Relaxed structures: Fm-3m MgO(100) on Pmn21 Ag3PS4(100)

5 cells of MgO(100) on 1 of Ag3PS4(100), with [031] along [001]; the film is strained by +3.6% and −1.9% in the plane and −0.2% along its normal. The learned potential PET-MAD placed the film on the substrate, for up to three pairs of terminations. DFT then relaxed up to 6 Å on each side of the interface, with the rest of the substrate held and the rest of the film rigid, and the same atoms of each slab alone.

The interface (18 Ag, 45 Mg, 45 O, 6 P and 24 S atoms), relaxed in r2SCAN+rVV10:
138
Lattice="6.4887 0 0 0 6.8547 0 0 0 56" pbc="T T F"
S 2.306 4.721 7.591
Ag 2.639 2.482 8.205
S 5.258 5.432 8.923
P 3.236 5.496 9.213
S 2.385 0.536 9.472
Ag 6.286 0.552 9.892
S 2.688 4.559 10.996
Ag 3.548 2.122 11.055
Ag 0.139 4.883 11.164
S 5.987 2.406 11.479
P 0.167 1.339 13.133
S 2.207 1.321 13.133
Ag 3.223 5.852 13.133
S 5.789 6.331 13.133
S 6.021 2.363 14.808
Ag 0.337 4.81 14.819
Ag 3.581 2.045 15.224
S 2.776 4.492 15.236
S 2.545 0.523 16.911
Ag 6.468 1.003 16.911
P 3.411 5.516 16.911
S 5.451 5.534 16.911
Ag 3.581 2.045 18.598
S 2.776 4.492 18.586
S 6.021 2.363 19.015
Ag 0.337 4.81 19.003
P 0.167 1.339 20.69
S 2.207 1.321 20.69
Ag 3.223 5.852 20.69
S 5.789 6.331 20.69
S 6.021 2.363 22.365
Ag 0.337 4.81 22.376
Ag 3.581 2.045 22.782
S 2.776 4.492 22.793
Ag 0.173 0.688 24.217
S 2.663 0.56 24.536
S 5.444 5.373 24.542
P 3.39 5.492 24.491
S 5.928 2.171 26.17
S 2.668 4.518 26.177
Ag 3.396 1.995 26.571
Ag 0.186 4.928 26.687
Ag 4.054 5.912 27.65
P 6.417 1.976 28.139
S 1.869 1.397 28.532
S 6.028 3.86 28.961
S 5.161 0.647 29.092
Ag 1.091 5.915 29.241
O 1.071 6.151 31.612
Mg 5.581 0.021 31.736
Mg 1.725 1.407 31.713
Mg 4.307 2.741 31.74
O 2.366 3.439 31.722
Mg 0.393 4.064 31.724
O 3.632 0.678 31.763
O 6.257 2.05 31.765
O 4.952 4.814 31.753
Mg 3.032 5.47 31.785
Mg 3.653 0.689 33.828
O 1.704 1.359 33.828
Mg 6.253 2.052 33.828
O 4.304 2.743 33.838
Mg 2.357 3.424 33.824
O 0.419 4.123 33.826
Mg 4.959 4.798 33.827
O 2.996 5.484 33.84
Mg 1.059 6.167 33.831
O 5.613 6.848 33.828
O 3.658 0.683 35.922
Mg 1.709 1.369 35.919
O 6.252 2.056 35.922
Mg 4.305 2.741 35.919
O 2.357 3.424 35.922
Mg 0.413 4.112 35.919
O 4.954 4.798 35.922
Mg 3.006 5.482 35.922
O 1.06 6.168 35.925
Mg 5.603 6.853 35.92
Mg 3.656 0.684 38.012
O 1.71 1.37 38.012
Mg 6.252 2.055 38.012
O 4.305 2.741 38.012
Mg 2.358 3.426 38.012
O 0.412 4.112 38.012
Mg 4.954 4.797 38.012
O 3.007 5.482 38.012
Mg 1.061 6.168 38.012
O 5.603 6.853 38.012
O 3.656 0.684 40.1
Mg 1.71 1.37 40.1
O 6.252 2.055 40.1
Mg 4.305 2.741 40.1
O 2.358 3.426 40.1
Mg 0.412 4.112 40.1
O 4.954 4.797 40.1
Mg 3.007 5.482 40.1
O 1.061 6.168 40.1
Mg 5.603 6.853 40.1
Mg 3.656 0.684 42.188
O 1.71 1.37 42.188
Mg 6.252 2.055 42.188
O 4.305 2.741 42.188
Mg 2.358 3.426 42.188
O 0.412 4.112 42.188
Mg 4.954 4.797 42.188
O 3.007 5.482 42.188
Mg 1.061 6.168 42.188
O 5.603 6.853 42.188
O 3.654 0.683 44.262
Mg 1.708 1.368 44.279
O 6.25 2.054 44.262
Mg 4.303 2.739 44.279
O 2.356 3.425 44.262
Mg 0.41 4.11 44.279
O 4.952 4.796 44.262
Mg 3.005 5.481 44.279
O 1.058 6.167 44.262
Mg 5.601 6.852 44.279
O 1.706 1.368 46.347
O 4.301 2.739 46.347
O 0.408 4.11 46.347
O 3.003 5.481 46.347
O 5.599 6.852 46.347
Mg 3.653 0.685 46.365
Mg 6.249 2.056 46.365
Mg 2.356 3.427 46.365
Mg 4.951 4.798 46.365
Mg 1.058 6.169 46.365
Mg 1.706 1.368 48.444
Mg 4.302 2.739 48.444
Mg 0.408 4.11 48.444
Mg 3.004 5.481 48.444
Mg 5.599 6.852 48.444
O 3.653 0.682 48.463
O 6.248 2.053 48.463
O 2.355 3.424 48.463
O 4.951 4.795 48.463
O 1.057 6.166 48.463

The strained slab of Fm-3m MgO(100) alone (45 Mg and 45 O atoms), relaxed in r2SCAN+rVV10:
90
Lattice="6.4887 0 0 0 6.8547 0 0 0 30.24" pbc="T T F"
O 3.658 0.687 6.734
O 6.254 2.058 6.734
O 2.361 3.429 6.734
O 4.956 4.8 6.734
O 1.063 6.171 6.734
Mg 5.605 0.002 6.776
Mg 1.712 1.373 6.776
Mg 4.307 2.744 6.776
Mg 0.414 4.114 6.776
Mg 3.009 5.485 6.776
Mg 3.658 0.687 8.845
Mg 6.254 2.058 8.845
Mg 2.361 3.429 8.845
Mg 4.956 4.8 8.845
Mg 1.063 6.171 8.845
O 5.605 0.002 8.853
O 1.712 1.373 8.853
O 4.307 2.744 8.853
O 0.414 4.114 8.853
O 3.01 5.485 8.853
Mg 5.605 0.002 10.941
O 3.659 0.687 10.941
Mg 1.712 1.373 10.941
O 6.254 2.058 10.941
Mg 4.308 2.744 10.941
O 2.361 3.429 10.941
Mg 0.414 4.115 10.941
O 4.956 4.8 10.941
Mg 3.01 5.486 10.941
O 1.063 6.171 10.941
O 5.605 0.002 13.032
Mg 3.659 0.687 13.032
O 1.712 1.373 13.032
Mg 6.254 2.058 13.032
O 4.308 2.744 13.032
Mg 2.361 3.429 13.032
O 0.414 4.115 13.032
Mg 4.957 4.8 13.032
O 3.01 5.486 13.032
Mg 1.063 6.171 13.032
Mg 5.605 0.002 15.12
O 3.659 0.687 15.12
Mg 1.712 1.373 15.12
O 6.254 2.058 15.12
Mg 4.308 2.744 15.12
O 2.361 3.429 15.12
Mg 0.414 4.115 15.12
O 4.957 4.8 15.12
Mg 3.01 5.486 15.12
O 1.063 6.171 15.12
O 5.605 0.002 17.208
Mg 3.659 0.687 17.208
O 1.712 1.373 17.208
Mg 6.254 2.058 17.208
O 4.308 2.744 17.208
Mg 2.361 3.429 17.208
O 0.414 4.115 17.208
Mg 4.957 4.8 17.208
O 3.01 5.486 17.208
Mg 1.063 6.171 17.208
Mg 5.603 0 19.298
O 3.657 0.687 19.282
Mg 1.71 1.371 19.298
O 6.252 2.058 19.282
Mg 4.306 2.742 19.298
O 2.359 3.429 19.282
Mg 0.412 4.113 19.298
O 4.954 4.799 19.282
Mg 3.008 5.484 19.298
O 1.061 6.17 19.282
O 5.602 0 21.367
Mg 3.656 0.688 21.385
O 1.708 1.371 21.367
Mg 6.252 2.059 21.385
O 4.304 2.742 21.367
Mg 2.358 3.43 21.385
O 0.411 4.113 21.367
Mg 4.954 4.801 21.385
O 3.006 5.484 21.367
Mg 1.06 6.172 21.385
Mg 5.602 0 23.464
O 3.656 0.685 23.483
Mg 1.709 1.371 23.464
O 6.251 2.056 23.483
Mg 4.304 2.742 23.464
O 2.358 3.427 23.483
Mg 0.411 4.113 23.464
O 4.953 4.798 23.483
Mg 3.007 5.484 23.464
O 1.06 6.169 23.483
